Relaxed surfaces of BaPt3P2 (C2/m)

Miller indices refer to the conventional cell with roughly a = 12.3 Å, b = 4.6 Å, c = 4.6 Å, beta = 111.1°. A slab's termination, or an adsorbate's site, needn't be the most stable one. Unless it was free, the lattice is the bulk crystal's, which may come from another functional.

A (111) slab (5 Ba, 10 P and 15 Pt atoms), relaxed in r2SCAN:
30
Lattice="6.5281 0 0 0.0752 6.5444 0 0 0 29.8942" pbc="T T F"
P 0.141 2.441 7.941
Ba 3.369 4.896 9.118
Pt 0.132 4.272 9.367
Pt 5.255 1.396 9.494
Pt 1.4 1.363 9.629
P 0.131 6.234 10.49
P 3.34 1.638 10.731
Pt 4.703 0.023 11.873
Pt 3.405 3.47 12.103
Pt 1.943 6.519 12.085
Ba 0.058 3.179 12.202
P 3.583 5.29 13.493
P 6.432 6.43 13.579
Pt 1.473 5.076 14.667
Pt 0.037 1.754 14.947
Ba 3.301 1.754 14.947
Pt 5.204 4.976 15.227
P 0.245 3.623 16.316
P 3.093 4.763 16.401
Ba 0.015 0.329 17.692
Pt 3.197 0.039 17.791
Pt 4.734 3.534 17.81
Pt 1.899 3.486 18.022
P 3.261 1.871 19.163
P 6.546 3.819 19.404
Pt 5.202 2.146 20.265
Pt 1.347 2.113 20.4
Pt 6.545 5.781 20.527
Ba 3.308 5.157 20.777
P 6.46 1.068 21.953

A (31-1) slab (5 Ba, 10 P and 15 Pt atoms), relaxed in r2SCAN:
30
Lattice="6.5281 0 0 0.0496 6.6066 0 0 0 28.9182" pbc="T T F"
P 0.038 0.758 8.02
Ba 3.157 5.063 8.738
Pt 6.41 5.191 8.69
Pt 4.616 1.756 8.781
Pt 1.769 1.859 9.09
P 6.339 3.124 9.65
P 3.431 2.115 10.762
Pt 1.423 3.224 11.513
Ba 6.478 0.052 11.594
Pt 3.262 6.594 11.641
Pt 5.151 3.463 11.716
P 3.073 4.509 12.568
P 0.251 3.753 13.54
Pt 4.692 4.758 14.286
Ba 3.251 1.644 14.459
Pt 6.515 1.644 14.459
Pt 1.86 5.136 14.633
P 6.301 6.141 15.378
P 3.479 5.384 16.35
Pt 1.401 6.431 17.202
Ba 0.025 3.235 17.325
Pt 3.29 3.3 17.277
Pt 5.079 0.063 17.405
P 3.072 1.172 18.157
P 0.164 0.163 19.268
Pt 4.734 1.428 19.828
Pt 1.887 1.531 20.137
Pt 0.142 4.703 20.228
Ba 3.395 4.831 20.18
P 6.464 2.529 20.898

A (001) slab (8 Ba, 16 P and 24 Pt atoms), relaxed in r2SCAN:
48
Lattice="6.5448 0 0 -3.2685 8.6536 0 0 0 32.9798" pbc="T T F"
Ba -3.215 8.612 8.44
P -0.04 7.492 8.957
P 1.644 3.012 9.309
Pt 3.05 1.163 9.568
Pt 1.253 5.388 9.653
Pt -0.478 3.097 10.003
Pt -1.507 6.04 9.969
Pt 3.411 3.79 10.65
Pt 1.474 7.966 10.797
P 4.711 1.72 11.15
P 3.051 6.133 11.06
Ba 1.486 0.606 12.195
Ba 0.069 4.941 12.532
P 3.451 3.764 13.122
P 1.776 8.09 13.184
Pt 4.896 1.863 13.537
Pt 3.286 6.169 13.483
Pt -0.133 7.473 14.341
Pt 1.644 2.981 14.355
Pt 4.707 4.256 15.128
Pt 3.112 8.584 15.093
P -0.287 2.361 15.478
P -1.969 6.668 15.511
Ba 1.455 5.523 16.447
Ba 3.148 1.16 16.533
P 0.027 0.014 17.469
P 4.89 4.321 17.501
Pt -0.104 2.427 17.852
Pt -1.777 6.752 17.886
Pt 2.959 3.701 18.625
Pt 1.468 7.863 18.639
Pt -0.293 4.82 19.443
Pt 1.317 0.514 19.497
P -0.441 7.246 19.796
P 1.152 2.918 19.857
Ba 4.534 1.742 20.448
Ba 3.117 6.077 20.785
P -0.108 4.962 21.83
P 1.552 0.55 21.92
Pt -0.14 7.371 22.182
Pt 1.192 2.893 22.329
Pt 6.11 0.643 23.011
Pt 5.081 3.585 22.977
Pt 3.349 1.295 23.327
Pt 1.553 5.52 23.412
P 2.959 3.671 23.671
P 1.375 7.844 24.022
Ba -1.996 6.724 24.54

A (130) slab (14 Ba, 28 P and 42 Pt atoms), relaxed in r2SCAN:
84
Lattice="9.214 0 0 -2.0383 17.2792 0 0 0 26.4949" pbc="T T F"
Ba 0.338 0.162 8.112
P 0.567 3.718 8.191
P 5.185 3.793 8.257
Pt -0.286 5.767 8.644
Pt 4.279 5.81 8.617
Pt 2.837 3.269 8.784
Pt 7.446 3.28 8.793
P 0.382 7.886 9.077
P 4.992 7.887 9.109
Pt 2.678 8.263 9.337
Pt 7.29 8.254 9.329
Ba 0.082 11.213 9.641
Ba 4.683 11.206 9.635
Pt 6.836 14.15 9.828
P -0.088 14.536 9.755
P 4.512 14.517 9.755
Pt 2.231 14.119 9.867
Pt 0.6 16.722 9.985
Pt 5.194 16.713 10.004
Pt 5.094 2.51 10.242
Pt 0.495 2.583 10.314
P 7.358 1.639 10.408
P 2.826 1.655 10.428
Ba 2.199 5.444 11.015
Ba 6.789 5.435 11.026
Pt -0.235 8.089 11.593
Pt 4.379 8.102 11.603
P 2.016 8.736 11.601
P 6.633 8.753 11.575
Pt 2.367 10.997 11.802
Pt 6.978 11.012 11.789
P 2.838 13.244 12.033
P 7.444 13.257 12.04
Pt 0.493 13.867 12.098
Pt 5.105 13.856 12.09
Ba 2.757 16.601 12.349
Ba -1.846 16.598 12.353
Pt 2.152 2.127 12.591
Pt 6.727 2.11 12.579
P -0.217 2.763 12.747
P 4.412 2.803 12.768
Pt 0.086 5.019 13.236
Pt 4.698 5.056 13.259
P 0.372 7.272 13.727
P 5.001 7.312 13.748
Pt 2.631 7.948 13.904
Pt 7.271 7.965 13.915
Ba -0.012 10.753 14.146
Ba 4.592 10.757 14.142
Pt 2.253 13.487 14.397
Pt 6.854 13.498 14.405
P -0.092 14.11 14.462
P 4.515 14.097 14.455
Pt 4.981 16.342 14.706
Pt 0.378 16.358 14.693
P 2.768 1.339 14.894
P 7.364 1.323 14.92
Pt 0.405 1.973 14.892
Pt 5.019 1.986 14.902
Ba 2.585 4.631 15.479
Ba 7.209 4.64 15.469
P 1.958 8.42 16.067
P 6.64 8.436 16.086
Pt 4.289 7.492 16.18
Pt -0.31 7.566 16.253
Pt 2.145 10.632 16.51
Pt 6.765 10.642 16.491
Pt 0.514 13.235 16.628
P 2.833 12.819 16.74
P 7.448 12.837 16.74
Pt 5.123 13.204 16.667
Ba 2.663 16.141 16.854
Ba 7.276 16.149 16.86
Pt 2.106 1.812 17.158
Pt 6.708 1.821 17.166
P -0.208 2.189 17.386
P 4.401 2.189 17.418
Pt 1.947 6.806 17.711
Pt 6.552 6.795 17.702
Pt 0.505 4.265 17.878
Pt 5.07 4.308 17.851
P -0.401 6.282 18.238
P 4.216 6.358 18.304
Ba 4.446 9.913 18.383

A (40-3) slab (14 Ba, 28 P and 42 Pt atoms), relaxed in r2SCAN with the first 30 atoms held:
84
Lattice="9.2503 0 0 2.3126 17.3153 0 0 0 26.4308" pbc="T T F"
P 2.313 8.656 11.733
P 6.938 8.656 11.733
Pt 2.313 10.974 11.697
Pt 6.938 10.974 11.697
P 2.313 13.292 11.66
P 6.938 13.292 11.66
Pt 4.625 13.684 12.375
Pt 9.25 13.684 12.375
Pt 2.313 2.265 12.537
Pt 6.938 2.265 12.537
Ba 2.313 16.632 12.456
Ba 6.938 16.632 12.456
Pt 4.625 4.974 13.215
Pt 9.25 4.974 13.215
P 4.625 7.292 13.179
P 9.25 7.292 13.179
P 4.625 2.656 13.252
P 9.25 2.656 13.252
Pt 2.313 7.684 13.894
Pt 6.938 7.684 13.894
Ba 4.625 10.632 13.975
Ba 9.25 10.632 13.975
Pt 2.313 13.581 14.056
Pt 6.938 13.581 14.056
P 2.313 1.293 14.698
P 6.938 1.293 14.698
Pt 4.625 16.29 14.734
Pt 9.25 16.29 14.734
P 4.625 13.972 14.77
P 9.25 13.972 14.77
P 8.49 3.631 8.101
Ba 0.056 0.283 8.155
Pt 9.354 5.691 8.483
Pt 6.287 3.221 8.64
P 3.878 3.539 8.63
Pt 4.798 5.619 8.558
Pt 1.473 3.221 8.715
P 4.547 7.885 8.709
P 9.193 7.976 8.675
Pt 2.273 8.342 9.371
Pt 6.883 8.329 9.378
Ba 4.616 11.281 9.531
Ba 9.248 11.33 9.53
Pt 2.264 14.236 9.585
Pt 6.908 14.307 9.646
P 4.573 14.505 10.018
P 9.216 14.567 10.043
Pt 4.68 16.801 10.071
Pt 9.341 16.862 10.077
P 2.345 1.753 10.26
P 7.043 1.828 10.251
Pt 4.586 2.462 10.774
Pt 9.257 2.352 10.932
Ba 7.045 5.377 10.899
Ba 2.333 5.404 10.958
Pt 4.608 8.266 11.031
Pt 9.237 8.28 11.013
Pt 4.611 1.673 15.418
Pt 9.235 1.678 15.399
Ba 6.958 4.544 15.474
Ba 2.42 4.573 15.533
Pt 4.631 7.598 15.499
Pt 9.212 7.486 15.654
P 2.418 8.127 16.179
P 6.972 8.191 16.17
Pt 2.405 10.409 16.357
Pt 6.995 10.459 16.357
P 2.277 12.706 16.391
P 6.885 12.752 16.41
Pt 4.574 13.029 16.846
Pt 9.219 12.96 16.786
Ba 2.307 15.957 16.896
Ba 6.932 15.962 16.905
Pt 2.258 1.62 17.054
Pt 6.899 1.605 17.059
P 9.173 2.057 17.721
Pt 6.098 6.728 17.716
P 4.567 1.979 17.756
P 8.504 6.408 17.802
Pt 1.66 6.731 17.788
Pt 9.424 4.326 17.867
Pt 4.728 4.263 17.953
P 3.863 6.323 18.328
Ba 4.684 9.668 18.275

A (511) slab (7 Ba, 14 P and 21 Pt atoms), relaxed in r2SCAN with the first 16 atoms held:
42
Lattice="6.5281 0 0 0.1008 11.2802 0 0 0 26.6239" pbc="T T F"
Pt 1.511 5.813 11.485
Ba 0.05 0.019 11.66
Pt 3.314 0.019 11.66
Pt 5.217 5.505 11.836
P 0.33 3.759 12.117
P 3.121 4.743 12.855
Pt 4.762 2.998 13.136
Pt 0.138 8.484 13.312
Ba 3.402 8.484 13.312
Pt 1.94 2.69 13.488
P 3.582 0.944 13.769
P 6.372 1.928 14.507
Pt 1.486 0.182 14.788
Ba 0.125 5.668 14.964
Pt 3.389 5.668 14.964
Pt 5.292 11.155 15.139
P 0.091 1.424 8.137
Ba 0.145 5.511 8.47
Pt 3.487 5.544 8.508
P 0.137 8.915 8.545
Pt 5.319 10.879 8.495
Pt 1.468 10.78 8.554
P 3.401 10.393 9.594
Ba 3.442 2.645 9.843
Pt 4.778 8.431 9.754
Pt 1.98 8.329 9.937
Pt 0.242 2.724 10.047
P 3.573 6.536 10.464
P 6.456 7.564 11.209
P 0.347 9.403 15.415
P 3.23 10.432 16.16
Pt 6.46 2.963 16.577
Pt 4.823 8.638 16.687
Ba 3.26 3.043 16.78
Pt 2.026 8.537 16.87
P 3.403 6.575 17.03
Pt 3.216 0.143 18.116
Pt 1.485 6.089 18.129
Pt 5.335 6.188 18.07
P 0.138 8.053 18.079
Ba 0.03 0.177 18.154
P 0.083 4.263 18.487

A (110) slab (8 Ba, 16 P and 24 Pt atoms), relaxed in r2SCAN:
48
Lattice="6.6068 0 0 3.2709 8.589 0 0 0 32.9467" pbc="T T F"
Ba 9.675 8.173 8.249
P 2.763 0.688 8.848
P 7.633 4.995 8.809
Pt 6.36 6.971 9.435
Pt 1.539 2.717 9.483
Pt 4.636 1.428 9.989
Pt 2.867 5.677 10.047
Pt 6.53 4.564 10.933
Pt 1.624 0.259 11.012
P 6.553 2.127 10.952
P 4.831 6.331 10.972
Ba 3.21 3.522 12.249
Ba 8.123 7.814 12.224
Pt 6.384 2.705 13.19
Pt 4.712 6.978 13.2
P 1.165 0.784 13.43
P 6.127 5.076 13.463
Pt 3.273 1.143 14.334
Pt 8.234 5.45 14.348
P 5.369 1.59 15.201
P 3.732 5.891 15.195
Pt 5.144 3.99 15.405
Pt 3.472 8.294 15.403
Ba 1.697 3.033 16.467
Ba 6.644 7.336 16.48
Pt 4.869 2.074 17.544
Pt 3.197 6.378 17.542
P 6.307 0.19 17.746
P 4.609 4.477 17.752
Pt 1.797 0.636 18.613
Pt 6.714 4.919 18.599
P 3.905 0.996 19.517
P 2.213 5.292 19.484
Pt 3.629 3.391 19.746
Pt 8.564 7.663 19.757
Ba 6.825 2.555 20.723
Ba 5.131 6.846 20.698
Pt 3.446 1.521 21.934
P 3.51 4.037 21.974
Pt 8.417 5.804 22.013
P 8.394 8.241 21.995
Pt 5.474 4.692 22.9
Pt 0.434 0.352 22.958
Pt 1.981 3.397 23.512
Pt 6.802 7.651 23.464
P 2.307 1.092 24.098
P 7.315 5.373 24.137
Ba 5.273 2.195 24.698

A (40-1) slab (10 Ba, 20 P and 30 Pt atoms), relaxed in r2SCAN:
60
Lattice="9.2503 0 0 2.3126 9.0314 0 0 0 30.3584" pbc="T T F"
Pt 4.639 7.303 7.728
P 8.408 2.469 8.868
Pt 1.345 1.748 9.167
Pt 6.195 1.88 9.177
P 3.768 2.038 9.337
Ba 2.43 5.429 9.3
Ba 6.823 5.558 9.327
P 4.552 8.689 9.369
P 9.358 8.806 9.36
Pt 2.279 8.614 10.222
Pt 6.834 8.91 10.172
Pt 9.261 3.792 10.574
Pt 4.6 3.714 10.712
Pt 9.17 7.562 11.298
Pt 4.633 7.546 11.397
P 2.321 7.392 12.207
P 6.946 7.426 12.173
Ba 7.004 1.873 12.314
P 4.642 5.35 12.32
P 9.235 5.365 12.267
Ba 2.276 1.846 12.378
Pt 2.299 5.18 13.081
Pt 6.938 5.2 13.094
Pt 4.652 0.109 13.721
Pt 9.255 0.075 13.755
Pt 4.629 3.999 14.293
Pt 9.246 3.996 14.273
P 2.31 3.848 15.087
P 6.944 3.839 15.085
Ba 4.625 7.352 15.179
Ba 9.25 7.352 15.179
P 4.627 1.825 15.271
P 9.244 1.833 15.274
Pt 2.309 1.673 16.066
Pt 6.942 1.676 16.085
Pt 2.285 5.564 16.638
Pt 6.933 5.597 16.604
Pt 4.638 0.493 17.277
Pt 9.25 0.472 17.264
P 2.296 0.323 18.039
Ba 4.662 3.827 17.981
Ba 9.184 3.799 18.045
P 6.953 0.307 18.091
P 2.304 7.278 18.186
P 6.929 7.312 18.151
Pt 4.617 7.158 18.961
Pt 9.33 7.142 19.061
Pt 2.338 1.959 19.647
Pt 6.927 1.881 19.785
Pt 6.971 6.09 20.137
Pt 2.417 5.793 20.187
Ba 0.115 0.115 21.031
P 3.17 3.634 21.021
P 9.143 5.898 20.998
P 4.699 6.015 20.99
Ba 4.508 0.244 21.059
Pt 9.993 3.793 21.182
Pt 5.593 3.925 21.192
P 7.78 3.204 21.49
Pt 4.612 7.401 22.63

A (310) slab (10 Ba, 20 P and 30 Pt atoms), relaxed in r2SCAN:
60
Lattice="9.253 0 0 2.2058 8.9461 0 0 0 30.4927" pbc="T T F"
Pt 8.76 6.879 7.789
Pt 1.766 1.522 9.01
P 3.098 3.545 9.038
Pt 2.892 5.972 9.028
P 4.198 8.021 9.062
Ba 5.533 0.576 9.233
Ba 6.571 5.209 9.286
P 8.874 2.006 9.527
P 9.996 6.499 9.52
Pt 10.172 4.109 9.884
Pt 11.306 8.571 9.937
Pt 4.56 3.174 10.776
Pt 5.641 7.708 10.838
Pt 8.083 2.972 11.452
Pt 9.189 7.448 11.462
P 7.945 0.642 12.003
P 9.029 5.105 12.011
Ba 2.231 1.672 12.294
Ba 3.342 6.106 12.307
P 5.893 2.818 12.613
P 7.015 7.29 12.637
Pt 5.791 0.508 13.106
Pt 6.889 4.974 13.108
Pt 1.117 4.353 13.735
Pt 2.23 8.818 13.727
Pt 4.669 3.789 14.467
Pt 5.764 8.264 14.466
P 4.511 1.47 14.988
P 5.616 5.945 14.989
Ba 8.103 2.565 15.246
Ba 9.206 7.038 15.246
P 2.441 3.66 15.505
P 3.542 8.131 15.504
Pt 2.283 1.341 16.026
Pt 3.394 5.812 16.027
Pt 5.835 0.777 16.758
Pt 6.928 5.258 16.765
Pt 0.064 0.156 17.385
Pt 1.161 4.622 17.386
P 1.06 2.312 17.88
P 2.143 6.786 17.856
Ba 4.721 3.459 18.199
Ba 5.816 7.971 18.185
P 7.176 0.025 18.481
P 8.26 4.489 18.489
Pt 8.122 2.158 19.04
Pt 9.222 6.628 19.03
Pt 2.393 1.956 19.717
Pt 3.517 6.368 19.655
Pt 6.033 1.022 20.609
Pt 7.105 5.505 20.555
P 7.332 3.125 20.966
P 8.415 7.577 20.973
Ba 2.587 8.867 21.206
Ba 1.419 4.554 21.26
P 4.96 6.055 21.43
P 3.854 1.585 21.455
Pt 5.187 3.608 21.482
Pt 6.266 8.105 21.465
Pt 9.651 7.197 22.703

A (82-1) slab (9 Ba, 18 P and 27 Pt atoms), relaxed in r2SCAN with the first 21 atoms held:
54
Lattice="9.2969 0 0 1.0809 10.2529 0 0 0 27.0635" pbc="T T F"
Pt 9.133 1.381 11.38
P 1.897 9.481 11.508
Ba 5.718 7.71 11.728
P 9.538 5.939 11.948
Pt 1.221 3.786 12.076
Pt 5.77 0.451 12.366
Pt 2.102 7.369 12.656
P 3.083 5.216 12.784
Ba 6.903 3.445 13.004
P 1.426 1.674 13.224
Pt 3.487 9.774 13.351
Pt 8.036 6.439 13.642
Pt 3.288 3.104 13.932
P 4.268 0.951 14.06
Ba 9.169 9.433 14.28
P 3.692 7.662 14.5
Pt 4.672 5.509 14.627
Pt 9.221 2.174 14.918
Pt 5.554 9.092 15.208
P 6.534 6.939 15.336
Ba 1.057 5.168 15.556
Ba 9.118 0.307 8.085
Pt 1.48 3.001 8.363
P 4.953 8.827 8.394
Pt 6.237 6.907 8.499
Ba 2.737 5.911 8.645
P 8.536 7.586 8.579
Pt 7.169 9.393 9.088
P 5.982 4.754 9.264
Pt 3.094 8.953 9.636
Pt 8.297 5.468 9.657
Pt 7.288 2.915 9.77
P 9.489 3.512 10.068
Ba 3.584 1.672 10.334
P 6.948 0.745 10.438
Pt 9.969 7.592 10.357
Pt 4.492 4.886 11.004
P 4.952 3.447 15.884
Pt 5.834 1.261 16.09
Pt 2.283 7.977 16.27
Pt 6.447 5.117 16.745
P 7.961 1.938 16.824
Ba 2.023 0.858 17.053
P 6.572 9.433 17.223
Pt 3.32 3.683 17.476
Pt 7.804 7.503 17.528
Pt 8.798 10.036 17.549
Pt 8.621 3.722 18.041
P 10.12 8.211 18.011
Ba 4.119 6.69 18.468
P 1.528 4.029 18.799
P 7.463 5.569 18.771
Pt 9.778 6.067 18.819
Pt 5.257 9.67 18.899

A (20-1) slab (8 Ba, 16 P and 24 Pt atoms), relaxed in r2SCAN:
48
Lattice="6.6068 0 0 -3.2379 8.6651 0 0 0 32.7961" pbc="T T F"
Ba 3.337 8.514 8.03
P 3.168 0.291 8.772
Pt 1.946 2.23 9.322
Pt 0.301 6.721 9.263
P 1.41 4.575 9.355
Pt 4.747 1.702 9.685
Pt 3.103 6.046 9.848
P 0.053 2.477 10.598
P -1.552 6.921 10.568
Pt -0.17 4.812 11.23
Pt 1.258 0.461 11.381
Ba 3.304 3.635 12.119
Ba 1.588 8.011 12.084
Pt 0.106 2.538 12.925
Pt -1.503 6.789 12.89
P 1.161 0.452 13.711
P -0.438 4.786 13.686
Pt 1.673 5.551 14.243
Pt 3.271 1.222 14.258
P 5.377 2.015 14.835
P 3.775 6.336 14.817
Pt 4.795 4.26 15.589
Pt 3.163 8.58 15.584
Ba 1.65 3.11 16.406
Ba 0.035 7.395 16.39
Pt 5.129 1.924 17.213
Pt 3.497 6.245 17.207
P 4.517 4.169 17.979
P 2.914 8.489 17.961
Pt 1.652 0.618 18.538
Pt 0.012 4.953 18.554
P 3.762 1.387 19.085
P 2.123 5.719 19.11
Pt 3.188 3.715 19.906
Pt 1.579 7.967 19.871
Ba 0.097 2.494 20.712
Ba -1.619 6.87 20.677
Pt 3.665 1.379 21.415
Pt 1.855 5.693 21.566
P 3.237 3.584 22.228
P 1.632 8.027 22.198
Pt -1.418 4.459 22.948
Pt 0.176 0.137 23.111
P 0.275 5.93 23.441
Pt 1.385 3.784 23.533
Pt -0.261 8.274 23.475
P 1.755 1.548 24.025
Ba 4.954 1.991 24.766
